Relaxed structures: P63mc MgTe(10-10) on P21/m PbTi3O7(001)

3 cells of MgTe(10-10) on 4 of PbTi3O7(001), with [0001] along [1-10]; the film is strained by +2.3% and −3.5% in the plane and +0.8% along its normal. The learned potential PET-MAD placed the film on the substrate, for up to three pairs of terminations. DFT then relaxed up to 6 Å on each side of the interface, with the rest of the substrate held and the rest of the film rigid, and the same atoms of each slab alone.

The interface (30 Mg, 112 O, 16 Pb, 30 Te and 48 Ti atoms), relaxed in r2SCAN+rVV10:
236
Lattice="3.8079 6.5848 0 -11.4238 6.5848 0 0 0 53.76" pbc="T T F"
O -10.469 7.474 6.85
O -6.661 7.474 6.85
O -2.853 7.474 6.85
O 0.955 7.474 6.85
O -6.661 3.872 7.329
O -2.853 3.872 7.329
O 0.955 3.872 7.329
O -6.661 10.457 7.329
Ti -6.66 5.826 7.577
Ti -2.852 5.826 7.577
Ti 0.956 5.826 7.577
Ti -6.66 12.411 7.577
O -8.566 5.766 7.87
O -4.758 5.766 7.87
O -0.95 5.766 7.87
O 2.858 5.766 7.87
Ti -2.852 2.302 8.127
Ti 0.956 2.302 8.127
Ti -6.66 8.887 8.127
Ti -2.852 8.887 8.127
O -0.95 1.983 8.709
O -8.566 8.568 8.709
O -4.758 8.568 8.709
O -0.95 8.568 8.709
O -10.469 6.561 9.336
O -6.661 6.561 9.336
O -2.853 6.561 9.336
O 0.955 6.561 9.336
Ti -8.565 6.417 9.746
Ti -4.757 6.417 9.746
Ti -0.949 6.417 9.746
Ti 2.859 6.417 9.746
O -2.854 2.863 10.127
O 0.954 2.863 10.127
O -6.662 9.448 10.127
O -2.854 9.448 10.127
O -4.756 4.82 10.459
O -0.948 4.82 10.459
O -8.564 11.405 10.459
O -4.756 11.405 10.459
Ti -4.762 2.895 10.592
Ti -0.954 2.895 10.592
Ti -8.57 9.48 10.592
Ti -4.762 9.48 10.592
O -0.953 0.94 11.256
O -8.569 7.525 11.256
O -4.761 7.525 11.256
O -0.953 7.525 11.256
O -4.76 3.151 12.416
O -0.952 3.151 12.416
O -8.568 9.736 12.416
O -4.76 9.736 12.416
Pb -6.664 4.875 12.666
Pb -2.856 4.875 12.666
Pb 0.952 4.875 12.666
Pb -6.664 11.46 12.666
Ti -0.952 1.275 13.197
Ti -8.568 7.86 13.197
Ti -4.76 7.86 13.197
Ti -0.952 7.86 13.197
O -10.472 8.067 13.485
O -6.664 8.067 13.485
O -2.856 8.067 13.485
O 0.952 8.067 13.485
O -8.568 6.071 13.686
O -4.76 6.071 13.686
O -0.952 6.071 13.686
O 2.856 6.071 13.686
O -6.664 4.048 14.855
O -2.856 4.048 14.855
O 0.952 4.048 14.855
O -6.664 10.633 14.855
O -0.952 2.053 15.056
O -8.568 8.638 15.056
O -4.76 8.638 15.056
O -0.952 8.638 15.056
Ti -2.856 2.26 15.343
Ti 0.952 2.26 15.343
Ti -6.664 8.844 15.343
Ti -2.856 8.844 15.343
Pb -8.568 5.244 15.874
Pb -4.76 5.244 15.874
Pb -0.952 5.244 15.874
Pb 2.856 5.244 15.874
O -10.472 6.968 16.125
O -6.664 6.968 16.125
O -2.856 6.969 16.125
O 0.952 6.969 16.125
O -2.856 2.64 17.299
O 0.952 2.64 17.299
O -6.664 9.225 17.299
O -2.856 9.225 17.299
Ti -10.472 7.252 17.923
Ti -6.664 7.252 17.923
Ti -2.856 7.252 17.923
Ti 0.952 7.252 17.923
O -6.664 5.335 18.211
O -2.856 5.335 18.211
O 0.952 5.335 18.211
O -6.664 11.92 18.211
O -0.952 0.746 18.326
O -8.568 7.33 18.326
O -4.76 7.33 18.326
O -0.952 7.33 18.326
Ti -2.856 3.701 18.891
Ti 0.952 3.701 18.891
Ti -6.664 10.285 18.891
Ti -2.856 10.285 18.891
O -4.76 3.442 19.352
O -0.952 3.442 19.352
O -8.568 10.027 19.352
O -4.76 10.027 19.352
O -10.472 8.203 19.801
O -6.664 8.203 19.801
O -2.856 8.203 19.801
O 0.952 8.203 19.801
Ti -0.952 1.359 20.262
Ti -8.568 7.944 20.262
Ti -4.76 7.944 20.262
Ti -0.952 7.944 20.262
O -6.664 4.314 20.827
O -2.856 4.314 20.827
O 0.952 4.314 20.827
O -6.664 10.899 20.827
O -8.568 6.31 20.942
O -4.76 6.31 20.942
O -0.952 6.31 20.942
O 2.856 6.31 20.942
Ti -4.76 4.393 21.231
Ti -0.952 4.393 21.231
Ti -8.568 10.977 21.231
Ti -4.76 10.977 21.231
O -0.951 2.426 21.827
O -8.582 8.987 21.85
O -4.74 8.996 21.856
O -0.962 9.004 21.853
O -4.699 4.683 23.022
O -0.987 4.659 23.024
O -8.613 11.213 23.034
O -4.756 11.252 23.019
Pb -2.863 6.524 23.154
Pb 0.908 6.293 23.444
Pb -10.507 6.267 23.479
Pb -6.64 6.291 23.491
Ti -1.008 2.748 23.783
Ti -4.665 2.8 23.798
Ti -8.648 9.318 23.784
Ti -4.753 9.396 23.787
O -6.684 9.589 24.037
O 0.913 2.913 24.118
O -2.855 2.963 24.058
O -2.824 9.664 24.089
O -0.982 0.963 24.227
O -0.958 7.623 24.306
O -8.561 7.545 24.371
O -4.768 7.649 24.376
O -2.853 5.773 25.261
O -1.009 3.485 25.635
O -8.602 10.043 25.593
O -4.783 10.204 25.575
O -4.684 3.554 25.722
O 1.018 5.548 25.843
O -6.709 5.599 25.771
Ti -6.698 10.199 25.834
O -6.838 12.126 25.814
Ti -2.828 4.135 25.943
Ti -2.827 10.238 25.886
Ti 0.915 3.715 25.962
Pb 2.837 6.899 26.584
Pb -8.39 6.998 26.63
Pb -1.238 7.016 26.621
Pb -4.794 7.226 26.687
O -2.919 8.648 26.769
O -6.638 8.685 26.86
O 0.99 2.809 27.475
O -2.581 4.695 27.597
Te -3.851 10.867 29.152
Mg 1.088 2.36 29.331
Te -0.04 8.5 29.379
Mg -2.599 4.365 29.467
Te -7.648 12.943 29.545
Mg -6.509 6.461 30.248
Te -7.839 8.756 30.741
Mg -2.42 8.977 30.656
Mg -6.142 11.01 30.744
Te -0.165 4.314 30.82
Te -3.859 6.525 30.788
Mg 1.354 6.665 30.847
Te -1.984 9.804 33.315
Te -5.76 11.981 33.348
Mg -0.579 3.44 33.409
Mg -4.362 5.639 33.421
Te 1.836 7.604 33.419
Mg -8.212 7.865 33.397
Mg 3.244 5.652 34.744
Mg -0.564 7.847 34.744
Mg -4.372 10.042 34.744
Te 1.832 3.223 34.772
Te -1.975 5.418 34.772
Te -5.783 7.613 34.772
Mg 1.336 2.361 37.379
Mg -2.472 4.556 37.379
Te 3.74 6.512 37.351
Mg -6.28 6.751 37.379
Te -0.068 8.707 37.351
Te -3.875 10.902 37.351
Te -0.072 4.321 38.746
Te -3.879 6.516 38.746
Mg 1.34 6.749 38.718
Te -7.687 8.71 38.746
Mg -2.468 8.944 38.718
Mg -6.276 11.139 38.718
Te 1.836 7.61 41.325
Te -1.972 9.805 41.325
Te -5.779 12 41.325
Mg -0.568 3.459 41.353
Mg -4.376 5.654 41.353
Mg -8.184 7.849 41.353
Mg 3.221 5.614 42.632
Mg -0.587 7.809 42.632
Mg -4.395 10.004 42.632
Te 1.817 3.197 42.758
Te -1.991 5.392 42.758
Te -5.799 7.587 42.758
Te 3.698 6.437 45.277
Te -0.109 8.632 45.277
Te -3.917 10.826 45.277
Mg 1.33 2.354 45.435
Mg -2.478 4.549 45.435
Mg -6.286 6.744 45.435
Mg 1.06 6.26 46.012
Mg -2.748 8.454 46.012
Mg -6.556 10.649 46.012
Te -0.2 4.098 46.913
Te -4.008 6.293 46.913
Te -7.816 8.488 46.913

The strained slab of P63mc MgTe(10-10) alone (30 Mg and 30 Te atoms), relaxed in r2SCAN+rVV10:
60
Lattice="3.8079 6.5848 0 -11.4238 6.5848 0 0 0 32" pbc="T T F"
Te 3.557 6.27 7.133
Te -0.251 8.465 7.133
Te -4.059 10.66 7.133
Mg 1.005 1.845 8.05
Mg -2.802 4.04 8.05
Mg -6.61 6.235 8.05
Mg 1.279 6.719 8.607
Mg -2.529 8.914 8.607
Mg -6.337 11.109 8.607
Te -0.162 4.22 8.779
Te -3.97 6.415 8.779
Te -7.778 8.61 8.779
Te 1.766 7.553 11.291
Te -2.042 9.748 11.291
Te -5.85 11.943 11.291
Mg -0.644 3.391 11.415
Mg -4.452 5.586 11.415
Mg -8.26 7.781 11.415
Te 1.782 3.198 12.726
Te -2.026 5.393 12.726
Mg 3.193 5.627 12.698
Te -5.834 7.588 12.726
Mg -0.615 7.822 12.698
Mg -4.423 10.017 12.698
Mg 1.285 2.336 15.333
Mg -2.523 4.531 15.333
Te 3.69 6.487 15.305
Mg -6.331 6.726 15.333
Te -0.118 8.682 15.305
Te -3.926 10.877 15.305
Te -0.122 4.296 16.7
Te -3.93 6.491 16.7
Mg 1.289 6.724 16.672
Te -7.738 8.685 16.7
Mg -2.518 8.919 16.672
Mg -6.326 11.114 16.672
Mg -0.619 3.434 19.307
Mg -4.427 5.629 19.307
Te 1.786 7.585 19.279
Mg -8.235 7.824 19.307
Te -2.022 9.78 19.279
Te -5.83 11.975 19.279
Mg 3.171 5.589 20.586
Mg -0.637 7.784 20.586
Mg -4.445 9.979 20.586
Te 1.766 3.172 20.712
Te -2.042 5.367 20.712
Te -5.849 7.562 20.712
Te 3.648 6.412 23.231
Te -0.16 8.607 23.231
Te -3.968 10.801 23.231
Mg 1.28 2.329 23.389
Mg -2.528 4.524 23.389
Mg -6.336 6.719 23.389
Mg 1.009 6.234 23.966
Mg -2.799 8.43 23.966
Mg -6.606 10.624 23.966
Te -0.251 4.074 24.867
Te -4.058 6.268 24.867
Te -7.867 8.463 24.867

The interface (30 Mg, 112 O, 16 Pb, 30 Te and 48 Ti atoms), relaxed in r2SCAN+rVV10:
236
Lattice="3.8079 6.5848 0 -11.4238 6.5848 0 0 0 53.76" pbc="T T F"
O -0.954 1.172 7.13
O -8.57 7.757 7.13
O -4.762 7.757 7.13
O -0.954 7.757 7.13
Pb -2.861 2.668 7.383
Pb 0.947 2.668 7.383
Pb -6.668 9.253 7.383
Pb -2.86 9.253 7.383
O -4.762 4.562 8.29
O -0.954 4.562 8.29
Ti -8.573 6.394 8.336
Ti -4.765 6.394 8.336
Ti -0.957 6.394 8.336
Ti 2.851 6.394 8.336
O -8.57 11.147 8.29
O -4.762 11.147 8.29
O -10.476 6.572 8.627
O -6.668 6.572 8.627
O -2.86 6.572 8.627
O 0.948 6.572 8.627
O -2.86 2.515 9.694
O 0.948 2.515 9.694
O -6.667 9.1 9.694
O -2.859 9.1 9.694
O -0.955 0.556 10.153
O -8.571 7.141 10.153
O -4.763 7.141 10.153
O -0.955 7.141 10.153
Ti -10.475 7.363 10.42
Ti -6.667 7.363 10.42
Ti -2.859 7.363 10.42
Ti 0.949 7.363 10.42
Pb -4.762 3.824 10.541
Pb -0.954 3.824 10.541
Pb -8.57 10.409 10.541
Pb -4.762 10.409 10.541
O -6.667 5.472 11.143
O -2.86 5.472 11.143
O 0.948 5.472 11.143
O -6.667 12.057 11.143
O -10.475 7.718 12.315
O -6.667 7.718 12.315
O -2.859 7.718 12.315
O 0.949 7.718 12.315
Ti -6.664 5.727 12.935
Ti -2.856 5.727 12.935
Ti 0.952 5.727 12.935
Ti -6.664 12.312 12.935
O -2.856 3.81 13.224
O 0.952 3.81 13.224
O -6.664 10.395 13.224
O -2.856 10.395 13.224
O -8.568 5.806 13.339
O -4.76 5.806 13.339
O -0.952 5.806 13.339
O 2.856 5.806 13.339
Ti -2.856 2.176 13.904
Ti 0.952 2.176 13.904
Ti -6.664 8.76 13.904
Ti -2.856 8.76 13.904
O -0.952 1.917 14.365
O -8.568 8.502 14.365
O -4.76 8.502 14.365
O -0.952 8.502 14.365
O -10.472 6.678 14.814
O -6.664 6.678 14.814
O -2.856 6.678 14.814
O 0.952 6.678 14.814
Ti -8.568 6.419 15.275
Ti -4.76 6.419 15.275
Ti -0.952 6.419 15.275
Ti 2.856 6.419 15.275
O -2.856 2.789 15.84
O 0.952 2.789 15.84
O -6.664 9.374 15.84
O -2.856 9.374 15.84
O -4.76 4.785 15.955
O -0.952 4.785 15.955
O -8.568 11.37 15.955
O -4.76 11.37 15.955
Ti -4.76 2.868 16.244
Ti -0.952 2.868 16.244
Ti -8.568 9.453 16.244
Ti -4.76 9.453 16.244
O -0.952 0.895 16.868
O -8.568 7.479 16.868
O -4.76 7.479 16.868
O -0.952 7.479 16.868
O -4.76 3.151 18.042
O -0.952 3.151 18.042
O -8.568 9.736 18.042
O -4.76 9.736 18.042
Pb -6.664 4.875 18.292
Pb -2.856 4.875 18.292
Pb 0.952 4.875 18.292
Pb -6.664 11.46 18.292
Ti -0.952 1.275 18.823
Ti -8.568 7.86 18.823
Ti -4.76 7.86 18.823
Ti -0.952 7.86 18.823
O -10.472 8.067 19.11
O -6.664 8.067 19.11
O -2.856 8.067 19.11
O 0.952 8.067 19.11
O -8.568 6.071 19.312
O -4.76 6.071 19.312
O -0.952 6.071 19.312
O 2.856 6.071 19.312
O -6.664 4.048 20.48
O -2.856 4.048 20.48
O 0.952 4.048 20.48
O -6.664 10.633 20.48
O -0.952 2.053 20.681
O -8.568 8.638 20.681
O -4.76 8.638 20.681
O -0.952 8.638 20.681
Ti -2.856 2.26 20.969
Ti 0.952 2.26 20.969
Ti -6.664 8.844 20.969
Ti -2.856 8.844 20.969
Pb -8.568 5.244 21.5
Pb -4.76 5.244 21.5
Pb -0.952 5.244 21.5
Pb 2.856 5.244 21.5
O -10.472 6.968 21.75
O -6.664 6.968 21.75
O -2.856 6.969 21.75
O 0.952 6.969 21.75
O -2.848 2.596 22.936
O 0.906 2.588 22.915
O -6.664 9.206 22.904
O -2.8 9.219 22.929
Ti -10.489 7.244 23.56
Ti 0.949 7.249 23.561
Ti -6.659 7.25 23.556
Ti -2.86 7.262 23.564
O 0.873 5.309 23.691
O -6.639 11.898 23.733
O -6.581 5.334 23.813
O -2.876 5.339 23.775
O -8.572 7.298 23.98
O -0.959 7.275 24.043
O -4.752 7.368 23.992
O -0.969 0.606 24.058
Ti 0.85 3.73 24.436
Ti -6.686 10.301 24.449
Ti -2.817 3.734 24.485
Ti -2.731 10.292 24.496
O -8.609 10.157 24.841
O -0.967 3.484 24.933
O -4.716 10.16 24.882
O -4.698 3.472 24.991
O -6.673 8.207 25.403
O -10.502 8.118 25.451
O 0.96 8.083 25.472
O -2.863 8.203 25.452
Ti -8.594 7.837 25.93
Ti -0.973 1.187 26.037
Ti -4.781 7.902 25.95
Ti -0.93 7.878 25.967
O 0.899 4.397 26.275
O -6.712 10.925 26.317
O -6.609 4.338 26.419
O -2.794 4.32 26.352
O -8.659 6.237 26.648
O -4.761 6.282 26.578
Ti -8.57 10.82 26.639
Ti -4.665 10.948 26.575
Ti -0.873 4.258 26.941
Ti -4.611 4.356 26.881
O -0.973 6.423 27.011
O 2.771 6.241 27.078
O -1.057 2.457 27.318
O -8.596 9.151 27.262
O -0.991 9.101 27.434
O -4.815 9.273 27.397
Mg -1.444 7.665 28.811
Mg 2.422 6.2 29.076
Te -3.297 5.364 29.254
Te -7.003 7.208 29.308
Mg -5.417 9.356 29.314
Te 0.76 3.868 29.415
Te -6.702 11.861 30.294
Mg -9.348 7.952 30.415
Te 0.787 7.778 30.545
Te -2.955 9.451 30.537
Mg -1.716 3.62 30.664
Mg -5.681 5.41 30.787
Mg -7.397 11.155 33.014
Mg 0.237 6.786 33.121
Te -8.842 8.707 33.077
Te -1.175 4.379 33.233
Te -5.006 6.484 33.223
Mg -3.605 8.896 33.166
Mg 0.2 2.329 34.495
Mg -3.608 4.524 34.495
Te 2.596 6.486 34.524
Mg -7.416 6.719 34.495
Te -1.212 8.681 34.524
Te -5.02 10.875 34.524
Te 0.696 3.19 37.102
Te -3.112 5.385 37.102
Mg 2.099 5.624 37.131
Te -6.92 7.58 37.102
Mg -1.709 7.819 37.131
Mg -5.516 10.013 37.131
Mg -1.704 3.427 38.469
Mg -5.512 5.622 38.469
Te 0.692 7.583 38.498
Mg -9.32 7.817 38.469
Te -3.116 9.778 38.498
Te -6.924 11.973 38.498
Te -1.208 4.287 41.076
Te -5.016 6.482 41.076
Mg 0.195 6.721 41.105
Te -8.824 8.677 41.076
Mg -3.612 8.916 41.105
Mg -7.42 11.111 41.105
Mg 0.177 2.291 42.384
Mg -3.631 4.486 42.384
Mg -7.439 6.681 42.384
Te 2.581 6.459 42.509
Te -1.227 8.654 42.509
Te -5.035 10.849 42.509
Te 0.654 3.114 45.028
Te -3.154 5.309 45.028
Te -6.962 7.504 45.028
Mg 2.094 5.616 45.187
Mg -1.714 7.811 45.187
Mg -5.522 10.006 45.187
Mg -1.984 2.937 45.764
Mg -5.792 5.132 45.764
Mg -9.6 7.327 45.764
Te 0.564 7.361 46.665
Te -3.244 9.556 46.665
Te -7.052 11.751 46.665
